Relaxed surfaces of Nb2C4Mo4PdHg5 (R-3m)

Miller indices refer to the conventional cell with roughly a = 6.2 Å, c = 43.6 Å. A slab's termination, or an adsorbate's site, needn't be the most stable one. Unless it was free, the lattice is the bulk crystal's, which may come from another functional.

A (0001) slab (8 C, 10 Hg, 8 Mo, 4 Nb and 2 Pd atoms), relaxed in RPBE with the first 16 atoms held:
32
Lattice="6.2115 0 0 -3.1058 5.3794 0 0 0 27.3562" pbc="T T F"
Hg 0 0 1.396
Hg -1.551 2.691 5.834
Hg 1.551 2.691 5.834
Hg 0 5.377 5.834
Hg 0 1.79 8.84
Hg -1.555 4.484 8.84
Hg 1.555 4.484 8.84
Pd 3.106 1.793 8.879
Mo 0 0 11.288
Mo 3.106 0.068 11.265
Mo 1.612 2.656 11.265
Mo 4.6 2.656 11.265
C 0 3.586 12.338
C 1.545 0.892 12.409
C 4.667 0.892 12.409
C 3.106 3.595 12.409
Nb 0 1.796 13.752
Nb 3.106 1.793 13.755
Nb -1.551 4.481 13.752
Nb 1.551 4.481 13.752
C -1.541 2.696 15.1
C 1.541 2.696 15.1
C 0 5.366 15.1
C 0 0 15.157
Mo 1.601 0.924 16.226
Mo 4.611 0.924 16.226
Mo 3.106 3.531 16.226
Mo 0 3.586 16.232
Pd 3.106 1.793 18.556
Hg 0 1.777 18.689
Hg -1.567 4.491 18.689
Hg 1.567 4.491 18.689

A (0001) slab (8 C, 10 Hg, 8 Mo, 4 Nb and 2 Pd atoms), relaxed in RPBE with the first 20 atoms held:
32
Lattice="6.2115 0 0 -3.1058 5.3794 0 0 0 27.3562" pbc="T T F"
Hg 0 1.776 6.171
Hg -1.568 4.491 6.171
Hg 1.568 4.491 6.171
Pd 3.106 1.793 6.304
Mo 1.602 0.925 8.632
Mo 4.609 0.925 8.632
Mo 3.106 3.529 8.632
Mo 0 3.586 8.629
C 0 0 9.7
C -1.541 2.696 9.76
C 1.541 2.696 9.76
C 0 5.366 9.76
Nb 0 1.793 11.107
Nb 3.106 1.793 11.107
Nb -1.553 4.483 11.107
Nb 1.553 4.483 11.107
C 1.545 0.892 12.447
C 4.667 0.892 12.447
C 3.106 3.595 12.447
C 0 3.586 12.518
Mo 0 0 13.577
Mo 3.106 0.061 13.587
Mo 1.606 2.659 13.587
Mo 4.606 2.659 13.587
Hg 0 1.791 16.018
Pd 3.106 1.793 15.972
Hg -1.555 4.484 16.018
Hg 1.555 4.484 16.018
Hg -1.551 2.691 19.027
Hg 1.551 2.691 19.027
Hg 0 5.377 19.027
Hg 0 0 23.469

A (0001) slab with H added as an adsorbate (8 C, 1 H, 10 Hg, 8 Mo, 4 Nb and 2 Pd atoms), relaxed in RPBE with the first 16 atoms held:
33
Lattice="6.2115 0 0 -3.1058 5.3794 0 0 0 27.3562" pbc="T T F"
Hg 0 0 1.396
Hg -1.551 2.691 5.834
Hg 1.551 2.691 5.834
Hg 0 5.377 5.834
Hg 0 1.79 8.84
Hg -1.555 4.484 8.84
Hg 1.555 4.484 8.84
Pd 3.106 1.793 8.879
Mo 0 0 11.288
Mo 3.106 0.068 11.265
Mo 1.612 2.656 11.265
Mo 4.6 2.656 11.265
C 0 3.586 12.338
C 1.545 0.892 12.409
C 4.667 0.892 12.409
C 3.106 3.595 12.409
Nb 1.548 4.48 13.741
Nb -0.001 1.793 13.757
Nb 3.109 1.795 13.756
Nb -1.553 4.482 13.757
C 0.001 0.001 15.141
C -1.546 2.694 15.11
C 1.545 2.699 15.101
C 0.004 5.368 15.101
Mo 1.594 0.92 16.241
Mo 4.623 0.911 16.222
Mo 3.101 3.548 16.222
Mo 0.002 3.587 16.234
H 1.854 1.07 18.101
Pd 3.255 1.879 18.577
Hg 1.447 4.422 18.692
Hg -0.179 1.728 18.788
Hg -1.698 4.36 18.788

A (0001) slab with H added as an adsorbate (8 C, 1 H, 10 Hg, 8 Mo, 4 Nb and 2 Pd atoms), relaxed in RPBE with the first 16 atoms held:
33
Lattice="6.2115 0 0 -3.1058 5.3794 0 0 0 27.3562" pbc="T T F"
Hg 0 0 1.396
Hg -1.551 2.691 5.834
Hg 1.551 2.691 5.834
Hg 0 5.377 5.834
Hg 0 1.79 8.84
Hg -1.555 4.484 8.84
Hg 1.555 4.484 8.84
Pd 3.106 1.793 8.879
Mo 0 0 11.288
Mo 3.106 0.068 11.265
Mo 1.612 2.656 11.265
Mo 4.6 2.656 11.265
C 0 3.586 12.338
C 1.545 0.892 12.409
C 4.667 0.892 12.409
C 3.106 3.595 12.409
Nb 1.545 4.478 13.737
Nb 0 1.793 13.754
Nb 3.105 1.793 13.758
Nb -1.554 4.483 13.756
C -1.545 2.694 15.101
C 1.55 2.691 15.103
C 0.001 5.376 15.103
C 3.093 5.373 15.143
Mo 4.626 0.919 16.227
Mo 3.109 3.548 16.227
Mo 0.005 3.59 16.225
Mo 1.584 0.916 16.251
Pd 3.244 1.851 18.64
Hg 0.067 1.766 18.68
Hg -1.556 4.528 18.677
Hg 1.536 4.475 18.678
H 4.389 2.439 19.684

A (0001) slab with H added as an adsorbate (8 C, 1 H, 10 Hg, 8 Mo, 4 Nb and 2 Pd atoms), relaxed in RPBE with the first 16 atoms held:
33
Lattice="6.2115 0 0 -3.1058 5.3794 0 0 0 27.3562" pbc="T T F"
Hg 0 0 1.396
Hg -1.551 2.691 5.834
Hg 1.551 2.691 5.834
Hg 0 5.377 5.834
Hg 0 1.79 8.84
Hg -1.555 4.484 8.84
Hg 1.555 4.484 8.84
Pd 3.106 1.793 8.879
Mo 0 0 11.288
Mo 3.106 0.068 11.265
Mo 1.612 2.656 11.265
Mo 4.6 2.656 11.265
C 0 3.586 12.338
C 1.545 0.892 12.409
C 4.667 0.892 12.409
C 3.106 3.595 12.409
Nb 0.002 1.794 13.738
Nb -1.551 4.484 13.738
Nb 3.106 1.793 13.757
Nb 1.556 4.484 13.761
C -1.536 2.699 15.086
C 1.539 2.681 15.102
C -0.015 5.371 15.102
C 0.014 0.008 15.151
Mo 1.587 0.916 16.23
Mo 4.601 0.925 16.246
Mo 3.101 3.522 16.246
Mo 0.016 3.596 16.222
H 3.985 2.301 17.48
Pd 2.898 1.673 18.673
Hg 1.623 4.523 18.673
Hg 0.04 1.812 18.8
Hg -1.516 4.508 18.8

A (0001) slab with CO added as an adsorbate (9 C, 10 Hg, 8 Mo, 4 Nb, 1 O and 2 Pd atoms), relaxed in RPBE with the first 16 atoms held:
34
Lattice="6.2115 0 0 -3.1058 5.3794 0 0 0 27.3562" pbc="T T F"
Hg 0 0 1.396
Hg -1.551 2.691 5.834
Hg 1.551 2.691 5.834
Hg 0 5.377 5.834
Hg 0 1.79 8.84
Hg -1.555 4.484 8.84
Hg 1.555 4.484 8.84
Pd 3.106 1.793 8.879
Mo 0 0 11.288
Mo 3.106 0.068 11.265
Mo 1.612 2.656 11.265
Mo 4.6 2.656 11.265
C 0 3.586 12.338
C 1.545 0.892 12.409
C 4.667 0.892 12.409
C 3.106 3.595 12.409
Nb 0 1.796 13.753
Nb 3.106 1.793 13.756
Nb -1.551 4.482 13.753
Nb 1.551 4.482 13.753
C -1.546 2.694 15.099
C 1.546 2.694 15.099
C 0 5.371 15.099
C 0 0 15.15
Mo 1.6 0.924 16.231
Mo 4.611 0.924 16.231
Mo 3.106 3.531 16.231
Mo 0 3.586 16.23
Hg 0 1.779 18.645
Hg -1.565 4.489 18.645
Hg 1.565 4.489 18.645
Pd 3.106 1.792 18.814
C 3.107 1.787 20.788
O 3.108 1.779 21.936
